Relaxed structures from a DFT study of these cases:
- the reaction Ti(acac)2* + Hacac(g) → Ti(acac)3* + H* (on O) at a top Ti atom (originally bonded to 5 O) on bare anatase TiO2(101)
- a top Ti atom (originally bonded to 5 O) carrying 2 acac (the surface has 2 H on its O atoms) on bare anatase TiO2(101)
- a top Ti atom (originally bonded to 5 O) carrying 3 acac (the surface has 3 H on its O atoms) on bare anatase TiO2(101)

They can include metastable forms and reference structures, such as a clean host or a free molecule. Learned potentials proposed many of the starting structures, and made any amorphous part.

A slab (C15H24O134Ti64), relaxed in r2SCAN+rVV10 with the first 48 atoms held:
237
Lattice="12.7285 0 0 -3.7716 12.1569 0 0 0 32.5" pbc="T T F"
O 11.499 0.903 6
O 6.255 2.423 6
O 1.01 3.942 6
O 8.494 5.462 6
O 3.249 6.982 6
O -1.995 8.501 6
O 5.488 10.021 6
O 0.244 11.54 6
O 8.688 0.63 6.66
O 3.443 2.15 6.66
O 10.927 3.67 6.66
O 5.682 5.189 6.66
O 0.438 6.709 6.66
O 7.922 8.229 6.66
O 2.677 9.748 6.66
O -2.568 11.268 6.66
Ti 2.732 0.33 6.878
Ti 10.216 1.849 6.878
Ti 4.971 3.369 6.878
Ti -0.273 4.889 6.878
Ti 7.211 6.408 6.878
Ti 1.966 7.928 6.878
Ti 9.45 9.448 6.878
Ti 4.205 10.967 6.878
Ti 12.449 0.203 7.408
O 1.151 1.494 7.402
Ti 7.205 1.722 7.408
O 8.635 3.014 7.402
Ti 1.96 3.242 7.408
O 3.39 4.533 7.402
Ti 9.444 4.762 7.408
O -1.854 6.053 7.402
Ti 4.199 6.281 7.408
O 5.63 7.573 7.402
Ti -1.045 7.801 7.408
O 0.385 9.092 7.402
Ti 6.439 9.32 7.408
O 7.869 10.612 7.402
Ti 1.194 10.84 7.408
O 2.624 12.132 7.402
O 10.98 1.286 8.378
O 5.735 2.806 8.378
O 0.491 4.326 8.378
O 7.974 5.845 8.378
O 2.73 7.365 8.378
O -2.515 8.884 8.378
O 4.969 10.404 8.378
O -0.276 11.924 8.378
O 9.786 4.51 9.445
O 4.542 6.028 9.449
O -0.701 7.55 9.445
O 6.781 9.069 9.448
O -3.706 12.107 9.445
O 7.548 1.469 9.452
O 2.31 2.987 9.456
O 1.541 10.586 9.464
Ti 11.387 0.987 10.321
Ti 6.136 2.506 10.321
Ti 0.913 4.014 10.319
Ti 8.375 5.549 10.32
Ti 3.131 7.073 10.322
Ti -2.111 8.59 10.319
Ti 5.365 10.108 10.322
Ti 0.153 11.611 10.316
O 4.704 1.223 10.382
O -0.542 2.743 10.379
O 6.936 4.265 10.378
O 1.697 5.78 10.383
O 9.174 7.305 10.376
O 3.931 8.825 10.388
O -1.309 10.341 10.378
O 6.172 11.862 10.383
O 2.375 0.594 10.93
O 9.859 2.113 10.921
O 4.614 3.631 10.936
O -0.631 5.15 10.921
O 6.851 6.672 10.929
O 1.608 8.189 10.935
O 9.092 9.712 10.928
O 3.849 11.231 10.94
Ti 8.433 0.823 10.988
Ti 3.191 2.325 11.015
Ti 10.674 3.863 10.975
Ti 5.42 5.379 10.98
Ti 0.178 6.892 10.977
Ti 7.663 8.422 10.977
Ti 2.424 9.933 11.048
Ti -2.815 11.463 10.978
O 12.247 0.358 11.842
O 1.757 3.383 11.85
O 9.234 4.918 11.842
O 3.994 6.444 11.846
O -1.258 7.951 11.84
O 6.224 9.469 11.845
O 6.992 1.878 11.851
O 0.979 11.006 11.856
O 11.003 3.607 12.939
O 0.516 6.646 12.94
O 8.002 8.17 12.949
O -2.475 11.207 12.945
O 8.773 0.582 12.954
O 3.545 2.077 12.986
O 5.761 5.128 12.953
O 2.751 9.696 12.988
Ti 12.592 0.104 13.803
Ti 7.321 1.626 13.803
Ti 2.126 3.116 13.808
Ti 9.569 4.671 13.798
Ti 4.315 6.19 13.806
Ti -0.918 7.712 13.795
Ti 6.559 9.236 13.801
Ti 1.363 10.719 13.814
O 5.915 0.33 13.895
O 0.68 1.842 13.875
O 8.14 3.379 13.875
O 2.902 4.884 13.858
O 10.379 6.415 13.868
O 5.151 7.925 13.911
O -0.101 9.451 13.859
O 7.385 10.974 13.859
O 11.077 1.223 14.402
Ti -0.854 2.983 14.447
O 0.576 4.252 14.387
O 8.059 5.786 14.42
Ti 1.37 5.998 14.448
O 2.813 7.288 14.43
O -2.424 8.819 14.415
O 5.062 10.348 14.414
O -0.187 11.862 14.446
O 5.828 2.736 14.451
Ti 6.612 4.5 14.459
Ti 8.854 7.549 14.458
Ti -1.61 10.583 14.46
Ti 5.865 12.099 14.465
Ti 4.396 1.429 14.575
Ti 3.652 9.027 14.626
O 10.466 4.016 15.332
O -0.034 7.052 15.334
O -3.032 11.6 15.344
O 8.212 0.969 15.35
O 2.979 2.499 15.372
O 5.183 5.525 15.355
O 7.454 8.598 15.35
O 2.164 10.105 15.389
O -0.45 2.681 16.405
O 7.007 4.251 16.415
O 1.737 5.662 16.393
O 9.248 7.269 16.424
O -1.21 10.265 16.415
O 6.274 11.83 16.411
O 4.8 1.149 16.525
O 3.997 8.811 16.453
H 5.534 7.663 16.86
Ti 8.506 0.736 17.339
O 9.361 2.51 17.341
O -1.153 5.52 17.348
Ti 0.301 6.812 17.339
O 6.243 7.139 17.295
Ti 2.673 9.752 17.316
O 1.896 0.929 17.366
Ti 3.37 2.163 17.387
Ti 10.799 3.763 17.354
O 4.13 3.976 17.415
Ti 5.509 5.249 17.381
Ti 7.826 8.383 17.385
O 1.129 8.518 17.375
O 8.602 10.085 17.371
Ti -2.644 11.344 17.363
O 3.396 11.54 17.45
Ti 0.311 2.121 17.903
Ti 7.805 3.646 17.873
Ti 2.439 5.054 17.899
Ti 10.034 6.672 17.895
Ti -0.414 9.703 17.906
Ti 7.061 11.383 17.933
O 7.083 1.861 18.069
O -1.174 7.879 18.142
O 1.049 10.912 18.132
O 12.378 0.309 18.192
Ti 5.552 0.499 18.174
O 1.828 3.278 18.194
O 9.321 4.864 18.156
O 3.968 6.229 18.267
H 3.844 7.185 18.425
O 6.476 9.563 18.369
H 5.571 9.329 18.626
O 9.535 0.132 18.787
O 11.753 3.068 18.781
O 6.515 4.634 18.78
O 1.205 6.051 18.769
O 8.706 7.606 18.785
O -1.737 10.631 18.785
O 4.18 1.524 18.874
O 3.302 9.002 18.964
O 6.247 0.256 20.055
H 6.057 2.947 20.397
H 7.305 6.778 20.419
Ti 3.352 8.99 20.748
H -0.15 11.757 20.732
O 4.325 10.648 20.785
H 1.284 5.011 20.94
O 5.061 7.992 20.917
C 6.728 0.995 20.964
O 1.53 9.73 20.981
O 2.557 7.231 21.149
H -1.032 10.328 21.205
C 6.037 2.289 21.27
C 5.361 6.799 21.27
C 6.817 6.499 21.356
H 6.829 11.058 21.421
H 4.982 2.081 21.461
C 3.032 6.089 21.469
C 4.786 11.589 21.512
H 7.006 5.449 21.567
C 4.399 5.831 21.564
C -0.316 11.069 21.566
C 7.883 0.636 21.682
C 2.022 5.021 21.744
H 4.727 4.836 21.823
H 2.481 4.039 21.851
C 0.974 10.406 21.917
H 6.482 2.795 22.126
H 7.257 7.122 22.141
C 6.093 11.321 22.184
H 8.299 1.359 22.371
H -0.741 11.608 22.411
H 1.488 5.272 22.664
H 10.223 0.015 22.759
O 3.44 9.237 22.828
H 5.984 10.443 22.826
C 1.506 10.532 23.199
C 2.699 9.916 23.6
H 0.952 11.107 23.927
C 3.169 10.045 25.02
H 4.128 10.569 25.029
H 3.346 9.05 25.431
H 2.461 10.583 25.647
